Relaxed crystal structures

In2SnO5 (Pnma), relaxed in HSE06:
{"group": "Pnma", "cell": {"a": 7.233, "b": 3.66, "c": 15.118}, "sites": [["In", "4c", 0.092, 0.25, 0.0919], ["In", "4c", 0.147, 0.25, 0.7397], ["Sn", "4c", 0.122, 0.25, 0.4269], ["O", "4c", 0.3045, 0.25, 0.3281], ["O", "4c", 0.357, 0.25, 0.5081], ["O", "4c", 0.3877, 0.25, 0.1532], ["O", "4c", 0.4088, 0.25, 0.6843], ["O", "4c", 0.4256, 0.25, 0.9591]]}
